Relaxed surfaces of Nb5Ge3 (I4/mcm)

Miller indices refer to the conventional cell with roughly a = 10.2 Å, c = 5.2 Å. A slab's termination, or an adsorbate's site, needn't be the most stable one. Unless it was free, the lattice is the bulk crystal's, which may come from another functional.

A (110) slab with H added as an adsorbate (12 Ge, 1 H and 20 Nb atoms), relaxed in RPBE with the first 20 atoms held:
33
Lattice="7.7139 0 0 -3.4983 9.7829 0 0 0 22.0434" pbc="T T F"
Ge -0.377 1.226 6.199
Ge -3.014 8.546 6.21
Ge 1.622 6.108 7.242
Ge 3.434 1.216 7.271
Nb 1.099 3.205 7.31
Nb 3.738 4.1 7.34
Nb -0.596 8.017 7.276
Nb 2.207 9.043 7.302
Nb 5.819 2.154 8.246
Nb 4.106 6.896 8.302
Nb 1.054 0.36 8.403
Nb -0.756 5.304 8.453
Nb 3.896 0.02 9.759
Nb 2.943 2.425 9.784
Ge 0.242 2.852 9.776
Ge 4.764 4.439 9.766
Nb 2.077 4.893 9.787
Nb 1.264 7.336 9.757
Ge -1.423 7.79 9.778
Ge 3.099 9.376 9.767
Nb 5.785 2.09 11.14
Nb -0.762 5.338 11.233
Nb 4.127 6.974 11.155
Nb 0.987 0.284 11.344
Nb 1.12 3.169 12.245
Nb -0.464 8.029 12.206
Ge 3.416 1.201 12.271
Nb 3.925 4.244 12.264
Ge 1.726 6.155 12.309
Nb 2.224 9.062 12.251
H -2.465 8.428 12.443
Ge 6.34 3.709 13.327
Ge 7.169 1.257 13.386

A (110) slab with H added as an adsorbate (12 Ge, 1 H and 20 Nb atoms), relaxed in RPBE with the first 20 atoms held:
33
Lattice="7.7139 0 0 -3.4983 9.7829 0 0 0 22.0434" pbc="T T F"
Ge -0.377 1.226 6.199
Ge -3.014 8.546 6.21
Ge 1.622 6.108 7.242
Ge 3.434 1.216 7.271
Nb 1.099 3.205 7.31
Nb 3.738 4.1 7.34
Nb -0.596 8.017 7.276
Nb 2.207 9.043 7.302
Nb 5.819 2.154 8.246
Nb 4.106 6.896 8.302
Nb 1.054 0.36 8.403
Nb -0.756 5.304 8.453
Nb 3.896 0.02 9.759
Nb 2.943 2.425 9.784
Ge 0.242 2.852 9.776
Ge 4.764 4.439 9.766
Nb 2.077 4.893 9.787
Nb 1.264 7.336 9.757
Ge -1.423 7.79 9.778
Ge 3.099 9.376 9.767
Nb 5.769 2.084 11.13
Nb 4.095 6.938 11.085
Nb -0.752 5.329 11.238
Nb 1.022 0.307 11.288
Nb -0.403 8.119 12.194
Nb 2.243 9.036 12.234
Ge 3.434 1.157 12.262
Nb 1.153 3.167 12.302
Nb 3.911 4.156 12.287
Ge 1.703 6.2 12.267
Ge 7.225 1.229 13.334
Ge 6.34 3.689 13.32
H 2.522 3.689 13.56

A (110) slab with N added as an adsorbate (12 Ge, 1 N and 20 Nb atoms), relaxed in RPBE with the first 20 atoms held:
33
Lattice="7.7139 0 0 -3.4983 9.7829 0 0 0 22.0434" pbc="T T F"
Ge -0.377 1.226 6.199
Ge -3.014 8.546 6.21
Ge 1.622 6.108 7.242
Ge 3.434 1.216 7.271
Nb 1.099 3.205 7.31
Nb 3.738 4.1 7.34
Nb -0.596 8.017 7.276
Nb 2.207 9.043 7.302
Nb 5.819 2.154 8.246
Nb 4.106 6.896 8.302
Nb 1.054 0.36 8.403
Nb -0.756 5.304 8.453
Nb 3.896 0.02 9.759
Nb 2.943 2.425 9.784
Ge 0.242 2.852 9.776
Ge 4.764 4.439 9.766
Nb 2.077 4.893 9.787
Nb 1.264 7.336 9.757
Ge -1.423 7.79 9.778
Ge 3.099 9.376 9.767
Nb 5.808 2.14 11.201
Nb 4.065 7.105 11.224
Nb 1.026 0.222 11.275
Nb -0.739 5.19 11.268
Nb 1.203 3.148 12.248
Nb 2.156 9.064 12.23
Ge 3.432 1.155 12.291
Nb 4.229 4.396 12.335
Ge 1.687 6.16 12.295
Nb -0.846 7.86 12.293
N -2.193 6.237 12.445
Ge 7.283 1.119 13.306
Ge -1.179 3.552 13.517

A (110) slab (12 Ge and 20 Nb atoms), relaxed in RPBE with the first 20 atoms held:
32
Lattice="7.7139 0 0 -3.4983 9.7829 0 0 0 22.0434" pbc="T T F"
Ge -0.377 1.226 6.199
Ge -3.014 8.546 6.21
Ge 1.622 6.108 7.242
Ge 3.434 1.216 7.271
Nb 1.099 3.205 7.31
Nb 3.738 4.1 7.34
Nb -0.596 8.017 7.276
Nb 2.207 9.043 7.302
Nb 5.819 2.154 8.246
Nb 4.106 6.896 8.302
Nb 1.054 0.36 8.403
Nb -0.756 5.304 8.453
Nb 3.896 0.02 9.759
Nb 2.943 2.425 9.784
Ge 0.242 2.852 9.776
Ge 4.764 4.439 9.766
Nb 2.077 4.893 9.787
Nb 1.264 7.336 9.757
Ge -1.423 7.79 9.778
Ge 3.099 9.376 9.767
Nb 5.786 2.087 11.142
Nb 4.096 6.928 11.095
Nb -0.767 5.34 11.244
Nb 1.026 0.296 11.291
Nb 1.132 3.185 12.245
Nb -0.414 8.117 12.207
Nb 2.242 9.027 12.234
Ge 3.41 1.23 12.272
Nb 3.937 4.216 12.267
Ge 1.719 6.123 12.3
Ge 7.223 1.218 13.341
Ge 6.354 3.685 13.333
